Relaxed structures: P4/mmm TiAl(110) on P42/mnm MgSb2O6(101)

6 cells of TiAl(110) on 2 of MgSb2O6(101), with [1-12] along [010]; the film is strained by +4.5% and −4.7% in the plane and +0.5% along its normal. The learned potential PET-MAD placed the film on the substrate, for up to three pairs of terminations. DFT then relaxed up to 6 Å on each side of the interface, with the rest of the substrate held and the rest of the film rigid, and the same atoms of each slab alone.

The interface (36 Al, 20 Mg, 120 O, 40 Sb and 36 Ti atoms), relaxed in r2SCAN+rVV10:
252
Lattice="-9.3006 0 0 -4.6503 -10.3565 0 0 0 46.08" pbc="T T F"
O -9.856 -10.164 6.85
O -5.206 -10.164 6.85
O -8.121 -6.665 7.023
O -3.471 -6.665 7.023
Mg -9.171 -8.305 7.268
Mg -4.521 -8.305 7.268
O -10.155 -2.504 8.224
O -5.505 -2.504 8.224
O -10.653 -7.688 8.434
O -6.002 -7.688 8.434
Sb -9.393 -0.708 8.426
Sb -4.743 -0.708 8.426
Sb -11.799 -5.965 8.478
Sb -7.149 -5.965 8.478
O -7.892 -4.189 8.502
O -3.241 -4.189 8.502
O -12.848 -9.43 8.595
O -8.198 -9.43 8.595
O -10.216 -5.274 9.488
O -5.566 -5.274 9.488
Sb -9.295 -3.501 9.708
Sb -4.645 -3.501 9.708
O -8.35 -1.715 9.811
O -3.7 -1.715 9.811
O -5.976 -0.062 9.777
O -1.326 -0.062 9.777
Sb -11.582 -8.7 9.88
Sb -6.932 -8.7 9.88
O -7.891 -6.958 9.993
O -3.241 -6.958 9.993
O -10.221 -8.062 11.136
O -5.57 -8.062 11.136
O -6.04 -2.936 11.06
O -1.389 -2.936 11.06
Mg -9.319 -6.231 11.205
Mg -4.669 -6.231 11.205
Mg -6.981 -1.113 11.203
Mg -2.33 -1.113 11.203
O -12.539 -9.626 11.341
O -7.889 -9.626 11.341
O -8.385 -4.416 11.259
O -3.735 -4.416 11.259
O -10.747 -5.613 12.476
O -6.097 -5.613 12.476
O -5.542 -0.443 12.495
O -0.891 -0.443 12.495
Sb -9.301 -9.013 12.585
Sb -4.65 -9.013 12.585
Sb -6.975 -3.835 12.585
Sb -2.325 -3.835 12.585
O -8.38 -7.267 12.738
O -3.729 -7.267 12.738
O -7.896 -2.089 12.738
O -3.246 -2.089 12.738
O -10.705 -8.351 13.824
O -6.055 -8.351 13.824
O -10.221 -3.173 13.824
O -5.571 -3.173 13.824
Sb -11.626 -6.606 13.977
Sb -6.975 -6.606 13.977
Sb -9.301 -1.427 13.977
Sb -4.65 -1.427 13.977
O -13.063 -10 14.075
O -8.412 -10 14.075
O -7.864 -4.821 14.075
O -3.213 -4.821 14.075
O -10.221 -6.006 15.248
O -5.571 -6.006 15.248
O -6.055 -0.828 15.248
O -1.404 -0.828 15.248
Mg -11.626 -9.354 15.358
Mg -6.975 -9.354 15.358
Mg -9.301 -4.176 15.358
Mg -4.65 -4.176 15.358
O -12.547 -7.524 15.469
O -7.896 -7.524 15.469
O -8.38 -2.346 15.469
O -3.729 -2.346 15.469
O -10.189 -8.709 16.642
O -5.539 -8.709 16.642
O -10.737 -3.531 16.642
O -6.087 -3.531 16.642
Sb -9.301 -6.925 16.74
Sb -4.65 -6.925 16.74
Sb -6.975 -1.747 16.74
Sb -2.325 -1.747 16.74
O -8.38 -5.179 16.893
O -3.729 -5.179 16.893
O -7.896 -0.001 16.893
O -3.246 -0.001 16.893
O -10.705 -6.263 17.979
O -6.055 -6.263 17.979
O -5.571 -1.085 17.979
O -0.921 -1.085 17.979
Sb -9.301 -9.696 18.132
Sb -4.65 -9.696 18.132
Sb -6.975 -4.517 18.132
Sb -2.325 -4.517 18.132
O -8.412 -7.912 18.23
O -3.762 -7.912 18.23
O -7.864 -2.733 18.23
O -3.213 -2.733 18.23
O -10.705 -9.096 19.403
O -6.055 -9.096 19.403
O -10.221 -3.918 19.403
O -5.571 -3.918 19.403
Mg -11.626 -7.266 19.514
Mg -6.975 -7.266 19.514
Mg -9.301 -2.088 19.514
Mg -4.65 -2.088 19.514
O -7.896 -5.436 19.625
O -3.246 -5.436 19.625
O -8.38 -0.258 19.625
O -3.729 -0.258 19.625
O -10.189 -6.621 20.797
O -5.539 -6.621 20.797
O -6.087 -1.443 20.797
O -1.437 -1.443 20.797
Sb -11.626 -10.015 20.895
Sb -6.975 -10.015 20.895
Sb -9.301 -4.837 20.895
Sb -4.65 -4.837 20.895
O -12.547 -8.269 21.048
O -7.896 -8.269 21.048
O -8.38 -3.091 21.048
O -3.729 -3.091 21.048
O -5.574 -9.347 22.145
O -10.696 -4.141 22.095
O -10.24 -9.351 22.153
O -6.044 -4.161 22.154
Sb -9.31 -7.614 22.279
Sb -4.622 -7.613 22.292
O -3.728 -5.831 22.345
Sb -6.97 -2.413 22.314
Sb -2.337 -2.412 22.265
O -8.422 -5.829 22.373
O -7.865 -0.639 22.405
O -3.229 -0.633 22.379
O -6.02 -6.999 23.521
O -10.641 -7.019 23.633
Mg -11.568 -5.169 23.595
Mg -6.968 -5.207 23.597
O -5.561 -1.84 23.596
O -0.974 -1.735 23.555
Mg -4.703 -10.293 23.739
O -3.295 -3.348 23.69
Mg -4.664 -0.008 23.696
O -12.999 -8.544 23.817
O -8.403 -8.511 23.783
O -7.861 -3.329 23.879
O -10.29 -4.354 24.851
Sb -7.053 -7.782 25.004
O -3.347 -6.219 24.978
Sb -9.397 -2.699 25.015
O -10.7 -9.701 25.092
O -6.23 -9.62 25.063
Sb -11.603 -7.906 25.123
O -5.518 -4.619 25.121
Sb -4.574 -2.804 25.072
O -7.789 -6.011 25.249
O -8.384 -0.967 25.247
O -3.785 -0.988 25.306
O -6.104 -2.398 26.238
Mg -7.139 -4.385 26.303
O -5.672 -7.207 26.37
O -3.448 -3.784 26.352
O -1.318 -1.951 26.428
Sb -4.362 -5.626 26.495
Sb -6.922 -0.504 26.508
Sb -2.436 -0.289 26.579
O -7.92 -8.394 26.69
O -10.833 -6.815 26.712
Mg -10.751 -4.736 26.655
O -12.384 -8.739 26.809
O -8.764 -3.481 26.81
Ti -6.914 -7.309 27.9
O -6.473 -5.108 28.094
O -4.109 -1.673 28.232
Ti -11.582 -7.686 28.311
Ti -9.57 -2.411 28.325
O -9.433 -0.547 28.289
O -1.787 -3.753 28.441
Sb -8.96 -6.337 29.238
Ti -4.783 -5.261 29.238
Ti -5.645 -1.442 29.176
Al -2.935 -2.487 29.312
Al -12.87 -10.24 29.412
Ti -6.336 -10.114 29.355
Al -9.355 -9.094 29.424
Al -7.121 -3.89 29.415
Al -4.954 -7.826 29.552
Al -11.27 -5.163 29.586
Ti -7.402 -8.158 31.213
Ti -5.098 -3.148 31.317
Al -7.81 -2.113 31.337
Ti -11.183 -9.917 31.386
Ti -1.251 -1.432 31.421
Al -3.898 -0.509 31.366
Al -10.198 -7.37 31.511
Ti -3.54 -6.496 31.469
Al -6.255 -5.641 31.517
Ti -9.033 -4.693 31.452
Al -4.725 -9.214 31.626
Al -2.433 -3.914 31.721
Ti -6.673 -9.97 33.431
Al -9.331 -9.099 33.399
Al -5.495 -7.384 33.438
Ti -8.156 -6.499 33.441
Al -7.048 -3.882 33.414
Ti -5.855 -1.315 33.422
Ti -12.059 -8.254 33.472
Al -10.894 -5.655 33.492
Ti -4.371 -4.785 33.507
Ti -9.728 -3.025 33.496
Al -3.192 -2.161 33.469
Al -8.549 -0.497 33.462
Ti -11.295 -9.957 35.448
Ti -7.42 -8.231 35.448
Ti -3.545 -6.505 35.448
Ti -8.97 -4.779 35.448
Ti -5.095 -3.053 35.448
Ti -1.219 -1.327 35.448
Al -4.709 -9.095 35.453
Al -10.135 -7.369 35.453
Al -6.259 -5.643 35.453
Al -2.384 -3.917 35.453
Al -7.809 -2.191 35.453
Al -3.934 -0.464 35.453
Ti -6.648 -9.958 37.436
Ti -12.074 -8.232 37.436
Ti -8.199 -6.506 37.436
Ti -4.323 -4.78 37.436
Ti -9.749 -3.053 37.436
Ti -5.873 -1.327 37.436
Al -9.36 -9.094 37.453
Al -5.485 -7.367 37.453
Al -10.91 -5.641 37.453
Al -7.035 -3.915 37.453
Al -3.16 -2.189 37.453
Al -8.585 -0.463 37.453
Ti -11.299 -9.958 39.4
Al -4.712 -9.093 39.406
Ti -7.424 -8.232 39.4
Al -10.137 -7.367 39.406
Ti -3.549 -6.506 39.4
Al -6.262 -5.641 39.406
Ti -8.974 -4.78 39.4
Al -2.387 -3.915 39.406
Ti -5.099 -3.054 39.4
Al -7.812 -2.189 39.406
Ti -1.224 -1.328 39.4
Al -3.937 -0.462 39.406

The strained slab of P4/mmm TiAl(110) alone (36 Al and 36 Ti atoms), relaxed in r2SCAN+rVV10:
72
Lattice="-9.3006 0 0 -4.6503 -10.3565 0 0 0 23.04" pbc="T T F"
Ti -6.486 -9.834 6.574
Al -9.198 -8.97 6.561
Ti -11.911 -8.108 6.574
Al -5.323 -7.245 6.561
Ti -8.036 -6.381 6.575
Al -10.748 -5.518 6.561
Ti -4.16 -4.656 6.574
Al -6.873 -3.792 6.561
Ti -9.586 -2.929 6.574
Al -2.998 -2.066 6.561
Ti -5.711 -1.203 6.575
Al -8.423 -0.34 6.561
Ti -11.135 -9.834 8.549
Al -4.547 -8.971 8.497
Ti -7.26 -8.108 8.549
Al -9.973 -7.245 8.498
Ti -3.385 -6.382 8.549
Al -6.097 -5.519 8.498
Ti -8.81 -4.656 8.549
Al -2.222 -3.793 8.498
Ti -4.935 -2.93 8.549
Al -7.647 -2.067 8.498
Ti -1.059 -1.204 8.549
Al -3.772 -0.341 8.498
Ti -6.484 -9.835 10.534
Al -9.197 -8.972 10.518
Ti -11.909 -8.109 10.534
Al -5.322 -7.246 10.518
Ti -8.034 -6.383 10.534
Al -10.747 -5.52 10.518
Ti -4.159 -4.657 10.534
Al -6.872 -3.794 10.518
Ti -9.584 -2.931 10.534
Al -2.997 -2.068 10.518
Ti -5.709 -1.204 10.534
Al -8.422 -0.341 10.518
Ti -11.133 -9.835 12.5
Al -4.547 -8.973 12.505
Ti -7.258 -8.109 12.5
Al -9.973 -7.247 12.505
Ti -3.382 -6.383 12.5
Al -6.097 -5.521 12.505
Ti -8.808 -4.657 12.5
Al -2.222 -3.795 12.505
Ti -4.933 -2.931 12.5
Al -7.647 -2.068 12.505
Ti -1.057 -1.205 12.5
Al -3.772 -0.342 12.505
Ti -6.486 -9.836 14.488
Al -9.198 -8.972 14.505
Ti -11.912 -8.11 14.488
Al -5.323 -7.245 14.505
Ti -8.037 -6.384 14.488
Al -10.748 -5.519 14.505
Ti -4.161 -4.657 14.488
Al -6.873 -3.793 14.505
Ti -9.587 -2.931 14.488
Al -2.998 -2.067 14.505
Ti -5.711 -1.205 14.488
Al -8.423 -0.341 14.505
Ti -11.137 -9.836 16.452
Al -4.55 -8.971 16.458
Ti -7.262 -8.11 16.452
Al -9.976 -7.245 16.458
Ti -3.387 -6.384 16.452
Al -6.1 -5.519 16.458
Ti -8.812 -4.658 16.452
Al -2.225 -3.793 16.458
Ti -4.937 -2.932 16.452
Al -7.65 -2.067 16.458
Ti -1.062 -1.206 16.452
Al -3.775 -0.34 16.458
